Relaxed structures from a DFT study of the Σ3 (22-1)/(001)[1-10] asymmetric tilt grain boundary in rock-salt HfN

They can include metastable forms and reference structures, such as a clean host or a free molecule. Learned potentials proposed many of the starting structures, and made any amorphous part.

One form of the boundary (36 Hf and 36 N atoms), relaxed in r2SCAN:
72
Lattice="3.1999 0 0 0 9.5997 0.0006 0 3.9783 28.6674" pbc="T T T"
Hf 1.6 0 0
N 0 4.8 0
N 1.6 2.129 0.755
Hf 0 6.924 0.752
Hf 1.6 4.263 1.494
N 0 9.056 1.499
Hf 0 1.585 2.241
N 1.6 6.392 2.294
N 0 3.734 3.039
Hf 1.6 8.534 3.053
N 1.6 1.029 3.739
Hf 0 5.947 3.874
N 0 8.009 4.36
Hf 1.6 3.128 4.554
N 1.6 5.251 5.252
Hf 0 10.035 5.333
N 0 2.66 5.963
Hf 0 4.905 6.757
Hf 1.6 2.069 7.486
Hf 1.6 8.262 7.516
N 0 9.932 7.544
N 0 6.844 7.61
N 1.6 8.378 9.719
Hf 0 10.013 9.71
N 1.6 1.992 9.8
Hf 0 3.628 9.768
Hf 0 6.698 9.788
N 1.6 5.215 9.938
N 0 3.589 12.047
Hf 1.6 8.395 12.043
N 0 9.989 12.017
Hf 1.6 1.985 12.066
Hf 1.6 5.18 12.128
N 0 6.789 12.062
N 1.6 1.99 14.334
Hf 0 6.79 14.334
N 1.6 8.393 14.271
Hf 0 10 14.311
Hf 0 3.58 14.356
N 1.6 5.187 14.396
Hf 1.6 8.399 16.539
Hf 1.6 5.185 16.624
N 0 6.791 16.605
N 0 9.99 16.62
Hf 1.6 11.595 16.601
N 0 3.591 16.65
N 1.6 8.365 18.729
N 1.6 5.201 18.948
Hf 0 6.882 18.879
Hf 0 9.951 18.9
N 1.6 11.588 18.867
Hf 0 3.567 18.957
N 0 3.648 21.123
N 0 6.736 21.057
Hf 1.6 5.318 21.151
Hf 1.6 11.511 21.181
Hf 0 8.675 21.91
N 0 10.92 22.704
Hf 0 3.544 23.334
N 1.6 8.328 23.415
Hf 1.6 10.451 24.113
N 0 5.571 24.307
Hf 0 7.633 24.794
N 1.6 12.551 24.929
Hf 1.6 5.045 25.614
N 0 9.846 25.628
N 1.6 7.188 26.373
Hf 0 11.995 26.426
N 0 4.524 27.169
Hf 1.6 9.317 27.173
Hf 0 6.655 27.915
N 1.6 11.451 27.912

One form of the boundary (78 Hf and 78 N atoms), relaxed in r2SCAN:
156
Lattice="6.3998 0 0.0012 3.1999 9.5997 0.0015 -1.6048 -3.9513 30.8198" pbc="T T T"
Hf 2.401 3.469 0.361
Hf 5.599 3.469 0.36
N 3.994 8.268 0.397
N 7.207 8.267 0.393
Hf 0.804 0.807 1.135
Hf 3.995 0.81 1.114
N 2.405 5.61 1.14
N 5.595 5.611 1.145
N 4.002 2.936 1.888
N 7.197 2.935 1.889
Hf 5.607 7.746 1.882
Hf 8.792 7.743 1.892
Hf 3.998 5.065 2.629
Hf 7.202 5.06 2.613
N 2.373 0.248 2.66
N 5.625 0.255 2.653
Hf 2.399 2.377 3.372
Hf 5.601 2.376 3.375
N 4.001 7.2 3.398
N 7.198 7.192 3.411
Hf 4 -0.237 4.131
N 2.396 4.537 4.142
N 5.604 4.535 4.139
Hf 0.799 -0.305 4.258
N 3.999 1.837 4.846
N 0.8 1.871 4.863
Hf 2.418 6.722 4.965
Hf 5.582 6.723 4.96
Hf 4 3.934 5.638
N 5.656 8.795 5.627
N 8.742 8.793 5.627
Hf 7.2 3.997 5.654
N 4 6.026 6.338
Hf 2.395 1.291 6.441
Hf 5.603 1.293 6.441
N 7.199 6.193 6.434
N 2.405 3.497 7.054
N 5.595 3.498 7.055
Hf 7.2 8.235 7.29
Hf 2.441 5.632 7.872
Hf 5.558 5.632 7.871
Hf 0.799 -0.467 8.549
N 2.359 1.236 8.63
N 5.64 1.237 8.631
Hf 4 2.852 8.576
Hf 7.199 2.931 8.576
N 5.59 7.652 8.614
N 8.808 7.652 8.614
Hf 2.421 1.214 10.733
Hf 5.579 1.213 10.733
Hf 5.632 7.567 10.742
Hf 8.768 7.567 10.743
N 0.8 -0.388 10.771
Hf 2.405 4.466 10.843
Hf 5.595 4.466 10.844
N 4 2.812 10.88
N 7.2 2.81 10.882
N 4 -0.391 10.967
N 4 6.087 11.009
N 7.2 6.071 11.002
Hf 0.8 -0.377 13.117
N 2.397 1.213 13.101
N 5.604 1.213 13.101
Hf 4 2.808 13.129
Hf 7.2 2.818 13.136
N 2.399 4.424 13.103
N 5.601 4.423 13.103
N 5.597 7.638 13.112
N 8.803 7.638 13.112
Hf 4 -0.372 13.156
Hf 4 6.021 13.184
Hf 7.2 6.031 13.186
N 0.8 -0.371 15.348
Hf -0.8 -1.974 15.41
Hf 2.4 -1.974 15.41
N 4 -0.38 15.384
Hf 2.403 1.229 15.414
Hf 5.598 1.23 15.414
N 0.8 2.826 15.41
N 4 2.826 15.41
Hf 2.403 4.422 15.407
Hf 5.598 4.422 15.406
N 4 6.032 15.436
N 7.2 6.022 15.472
Hf 0.801 -0.38 17.634
Hf 4 -0.37 17.637
N -0.802 -1.987 17.709
N 2.404 -1.987 17.709
N 2.4 1.228 17.718
N 5.601 1.228 17.718
Hf 0.801 2.833 17.685
Hf 4.001 2.843 17.692
N 2.397 4.438 17.72
N 5.604 4.438 17.719
Hf 4.001 6.023 17.664
Hf 7.2 6.028 17.703
N 0.801 -0.42 19.818
N 4 -0.436 19.811
N 0.801 2.842 19.939
N 4 2.84 19.94
N 4.001 6.042 19.853
Hf 2.405 1.185 19.976
Hf 5.596 1.186 19.977
N 7.2 6.039 20.049
Hf -0.767 -1.915 20.078
Hf 2.368 -1.916 20.078
Hf 2.422 4.438 20.087
Hf 5.579 4.437 20.087
N -0.808 -2.001 22.207
N 2.41 -2 22.207
Hf 0.802 2.72 22.245
Hf 4.001 2.799 22.245
N 2.36 4.414 22.19
N 5.641 4.415 22.191
Hf 7.201 6.118 22.271
Hf 2.443 0.019 22.95
Hf 5.559 0.02 22.948
Hf 0.8 -2.584 23.53
N 2.406 2.153 23.765
N 5.596 2.155 23.766
N 0.801 -0.542 24.387
Hf 2.397 4.358 24.38
Hf 5.605 4.36 24.379
N 4 -0.375 24.482
N -0.742 -3.141 25.194
N 2.345 -3.144 25.193
Hf 0.8 1.654 25.166
Hf 4.001 1.718 25.182
Hf 2.419 -1.072 25.861
Hf 5.583 -1.07 25.856
N 4.001 3.815 25.975
N 7.201 3.78 25.958
Hf 7.202 5.956 26.563
N 2.397 1.117 26.681
N 5.605 1.114 26.679
Hf 4 5.888 26.69
N 0.803 -1.541 27.41
N 4 -1.548 27.422
Hf 2.4 3.275 27.446
Hf 5.602 3.274 27.448
Hf 0.799 0.591 28.207
Hf 4.002 0.587 28.192
N 2.376 5.397 28.168
N 5.627 5.403 28.16
Hf -0.791 -2.092 28.928
Hf 2.393 -2.095 28.939
N 0.803 2.716 28.931
N 3.998 2.715 28.932
N 2.405 0.041 29.676
N 5.596 0.041 29.68
Hf 4.006 4.841 29.706
Hf 7.196 4.844 29.685
N 0.794 -2.616 30.428
N 4.007 -2.617 30.423
Hf 2.402 2.182 30.461
Hf 5.6 2.182 30.46

One form of the boundary (76 Hf and 76 N atoms), relaxed in r2SCAN:
152
Lattice="6.3998 0 0 3.1999 9.5997 -0.0003 0.002 -1.3284 29.9108" pbc="T T T"
N 2.403 3.452 0.368
N 5.597 3.45 0.362
Hf 3.996 8.26 0.416
Hf 7.203 8.262 0.398
N 0.821 0.778 1.132
N 3.98 0.78 1.129
Hf 2.401 5.581 1.116
Hf 5.598 5.584 1.132
Hf 4.001 2.913 1.844
Hf 7.199 2.911 1.846
N 5.605 7.726 1.915
N 8.794 7.715 1.928
Hf 5.601 0.3 2.625
N 3.995 5.071 2.65
N 7.205 5.074 2.648
Hf 2.399 0.245 2.741
N 2.401 2.408 3.34
N 5.599 2.379 3.318
Hf 4.025 7.269 3.45
Hf 7.174 7.269 3.458
Hf 2.4 4.494 4.133
Hf 5.6 4.458 4.132
N 3.947 9.32 4.12
N 7.254 9.32 4.118
N 5.6 6.55 4.849
Hf 0.799 1.823 4.894
Hf 4.002 1.82 4.894
N 2.4 6.724 4.933
N 3.999 4.04 5.572
N 7.201 4.039 5.572
Hf 8.8 8.773 5.799
Hf 4.033 6.139 6.462
Hf 7.168 6.136 6.464
Hf 2.402 0.059 6.979
N 0.83 1.705 7.081
N 3.972 1.705 7.081
Hf 5.6 3.301 7.055
Hf 2.401 3.366 7.051
N 3.995 8.202 7.104
N 7.207 8.2 7.106
N 2.4 5.486 7.762
N 5.6 5.472 7.766
N 2.4 0.126 9.206
Hf 0.78 1.687 9.205
Hf 4.022 1.686 9.205
Hf 3.958 8.178 9.22
Hf 7.243 8.177 9.224
N 2.401 3.239 9.342
N 5.601 3.246 9.343
Hf 4 4.932 9.265
Hf 7.201 4.93 9.265
N 5.601 0.147 9.414
Hf 2.401 0.107 11.543
Hf 5.601 3.34 11.533
Hf 2.401 3.352 11.526
Hf 2.401 6.548 11.5
Hf 5.601 6.552 11.491
Hf 5.6 0.103 11.59
N 0.803 1.727 11.553
N 3.999 1.728 11.553
N 4.003 4.905 11.567
N 7.198 4.904 11.568
N 3.995 8.16 11.574
N 7.207 8.159 11.579
N 2.402 0.138 13.816
N 5.6 0.142 13.846
Hf 0.804 1.73 13.816
Hf 3.998 1.729 13.819
N 2.401 3.331 13.824
N 5.601 3.334 13.831
Hf 4.001 4.945 13.795
Hf 7.201 4.944 13.797
N 2.402 6.532 13.815
N 5.6 6.528 13.804
Hf 4.004 8.129 13.809
Hf 7.197 8.126 13.808
Hf 2.404 0.144 16.103
Hf 5.597 0.141 16.101
N 4.002 1.742 16.106
N 7.2 1.738 16.095
Hf 2.401 3.326 16.114
Hf 5.601 3.325 16.116
N 4.001 4.937 16.08
N 7.201 4.939 16.087
Hf 5.604 6.541 16.092
Hf 8.797 6.54 16.095
N 4.002 8.128 16.065
N 7.2 8.132 16.094
N 2.395 0.111 18.332
N 5.606 0.11 18.336
N 2.403 3.366 18.343
N 5.598 3.365 18.344
Hf 4.001 8.167 18.32
Hf 4 1.719 18.419
Hf 7.201 1.723 18.411
Hf 4.001 4.93 18.378
Hf 7.2 4.919 18.385
N 5.602 6.543 18.357
N 8.799 6.543 18.358
Hf 7.2 8.163 18.367
N 4 8.124 20.497
Hf 2.401 3.34 20.646
Hf 5.601 3.338 20.646
N 4.001 5.024 20.568
N 7.201 5.031 20.568
Hf 2.359 0.093 20.687
Hf 5.643 0.093 20.69
Hf 5.579 6.584 20.706
Hf 8.822 6.583 20.706
N 7.201 8.144 20.705
N 4.001 2.798 22.144
N 7.201 2.784 22.148
N 2.394 0.07 22.804
N 5.607 0.068 22.806
N 5.629 6.565 22.83
N 8.772 6.565 22.83
Hf 7.2 4.905 22.859
Hf 4.002 4.969 22.856
Hf 7.199 8.212 22.932
Hf 2.434 2.134 23.446
Hf 5.569 2.132 23.449
Hf 0.802 -0.503 24.111
N 2.4 4.231 24.339
N 5.602 4.23 24.339
N 7.202 1.546 24.978
Hf 8.802 6.447 25.017
Hf 5.599 6.45 25.017
N 4.001 1.72 25.062
N 5.654 -1.05 25.79
N 2.348 -1.05 25.793
Hf 4.002 3.812 25.779
Hf 7.202 3.776 25.778
Hf 2.427 1.002 26.453
Hf 5.577 1.001 26.461
N 4.003 5.892 26.593
N 7.2 5.862 26.571
Hf 7.203 8.026 27.17
N 2.397 3.196 27.263
N 5.607 3.199 27.261
Hf 4 7.97 27.286
N 3.996 0.545 27.996
N 0.807 0.556 27.983
Hf 2.403 5.359 28.065
Hf 5.601 5.357 28.067
Hf 4.003 2.687 28.779
Hf 7.2 2.689 28.795
N 5.621 7.49 28.782
N 8.781 7.492 28.779
Hf 2.398 0.009 29.513
Hf 5.605 0.01 29.494
N 4.005 4.82 29.549
N 7.199 4.818 29.543

One form of the boundary (38 Hf and 38 N atoms), relaxed in r2SCAN:
76
Lattice="3.1999 0 0 0 9.5997 0.0009 0 -1.1969 29.9886" pbc="T T T"
N 0 0 0
Hf 1.6 4.8 0
Hf 0 2.135 0.707
N 1.6 6.926 0.79
N 0 4.266 1.515
Hf 1.6 9.062 1.502
N 1.6 1.599 2.226
Hf 0 6.406 2.288
Hf 1.6 3.711 2.989
N 0 8.504 3.078
Hf 0 1.052 3.771
N 1.6 5.872 3.802
N 0 3.156 4.462
Hf 1.6 8.082 4.711
N 1.6 0.547 5.093
Hf 0 5.274 5.329
N 0 7.373 5.938
Hf 1.6 2.556 6.022
N 1.6 4.719 6.667
Hf 0 7.485 8.028
Hf 0 0.927 8.231
Hf 0 4.168 8.175
N 1.6 2.502 8.274
N 1.6 9.024 8.255
Hf 1.6 5.823 10.348
N 0 0.992 10.446
Hf 1.6 2.636 10.436
N 0 4.182 10.493
N 0 7.424 10.496
Hf 1.6 8.931 10.474
N 1.6 2.608 12.697
Hf 0 4.213 12.734
N 1.6 5.801 12.691
Hf 0 7.386 12.745
N 1.6 9 12.716
Hf 0 1.01 12.769
Hf 1.6 -0.597 14.994
N 0 1.007 15.006
Hf 1.6 2.604 14.969
N 0 4.203 14.994
Hf 1.6 5.801 15.02
N 0 7.399 14.983
Hf 0 1.02 17.243
Hf 0 7.396 17.22
N 1.6 -0.595 17.273
N 1.6 2.604 17.298
Hf 0 4.193 17.255
N 1.6 5.797 17.292
Hf 1.6 -0.525 19.515
N 0 0.982 19.493
N 0 4.224 19.496
N 0 7.413 19.543
Hf 1.6 2.583 19.641
Hf 1.6 5.77 19.553
N 1.6 -0.618 21.734
N 1.6 5.904 21.714
Hf 0 4.238 21.813
Hf 0 7.479 21.758
Hf 0 0.921 21.96
N 1.6 3.686 23.322
Hf 1.6 5.849 23.967
N 0 1.033 24.051
Hf 0 3.132 24.659
N 1.6 7.859 24.895
Hf 1.6 0.324 25.277
N 0 5.25 25.527
N 1.6 2.534 26.187
Hf 0 7.354 26.217
N 0 -0.099 26.911
Hf 1.6 4.694 27
Hf 0 2 27.701
N 1.6 6.806 27.763
Hf 1.6 -0.657 28.487
N 0 4.139 28.474
N 1.6 1.479 29.199
Hf 0 6.271 29.282

One form of the boundary (39 Hf and 39 N atoms), relaxed in r2SCAN:
78
Lattice="3.1999 0 0 0 9.5997 0.0018 -1.5999 -3.7285 30.8501" pbc="T T T"
Hf 0 0 0
N 1.6 4.8 0
N 0 2.15 0.741
Hf 1.6 6.946 0.767
Hf 0 4.286 1.5
N 1.6 9.073 1.525
Hf 1.6 1.599 2.227
N 0 6.407 2.283
N 1.6 3.715 3.004
Hf 0 8.51 3.021
N 0 1.056 3.741
Hf 1.6 5.847 3.796
Hf 0 3.186 4.514
N 1.6 7.979 4.593
Hf 1.6 0.539 5.318
N 0 5.36 5.296
N 1.6 2.611 5.946
Hf 0 7.565 6.234
N 0 0.031 6.619
Hf 1.6 4.763 6.728
N 1.6 6.807 7.441
Hf 0 2.129 7.532
Hf 1.6 6.891 9.557
Hf 1.6 0.462 9.75
N 0 -1.1 9.785
N 0 2.117 9.766
Hf 1.6 3.749 9.752
N 0 5.384 9.872
Hf 0 -1.094 12.035
N 1.6 0.52 11.958
Hf 0 2.12 11.975
N 1.6 3.743 12.012
N 1.6 6.937 11.999
Hf 0 5.346 12.053
N 0 -1.065 14.285
Hf 1.6 0.546 14.28
N 0 2.139 14.273
Hf 1.6 3.729 14.306
N 0 5.336 14.328
Hf 1.6 6.933 14.314
Hf 0 -1.056 16.537
N 1.6 0.541 16.523
Hf 0 2.148 16.545
N 1.6 3.738 16.578
Hf 0 5.331 16.571
N 1.6 6.941 16.566
Hf 1.6 0.531 18.798
N 0 2.134 18.838
Hf 1.6 6.971 18.816
N 0 -1.06 18.851
Hf 1.6 3.757 18.876
N 0 5.356 18.892
N 1.6 0.493 20.979
Hf 0 2.128 21.098
N 1.6 3.759 21.084
Hf 0 5.415 21.101
N 1.6 6.977 21.066
Hf 0 -1.014 21.294
Hf 1.6 3.748 23.319
N 0 -0.93 23.41
Hf 0 1.114 24.123
N 1.6 5.846 24.232
Hf 1.6 -1.688 24.617
N 0 3.266 24.905
Hf 0 5.338 25.533
N 1.6 0.517 25.555
N 0 -2.102 26.257
Hf 1.6 2.691 26.336
Hf 0 0.03 27.055
N 1.6 4.821 27.11
Hf 1.6 -2.633 27.83
N 0 2.162 27.847
N 1.6 -0.53 28.568
Hf 0 4.278 28.624
N 0 -3.196 29.326
Hf 1.6 1.591 29.351
Hf 0 -1.069 30.084
N 1.6 3.727 30.11
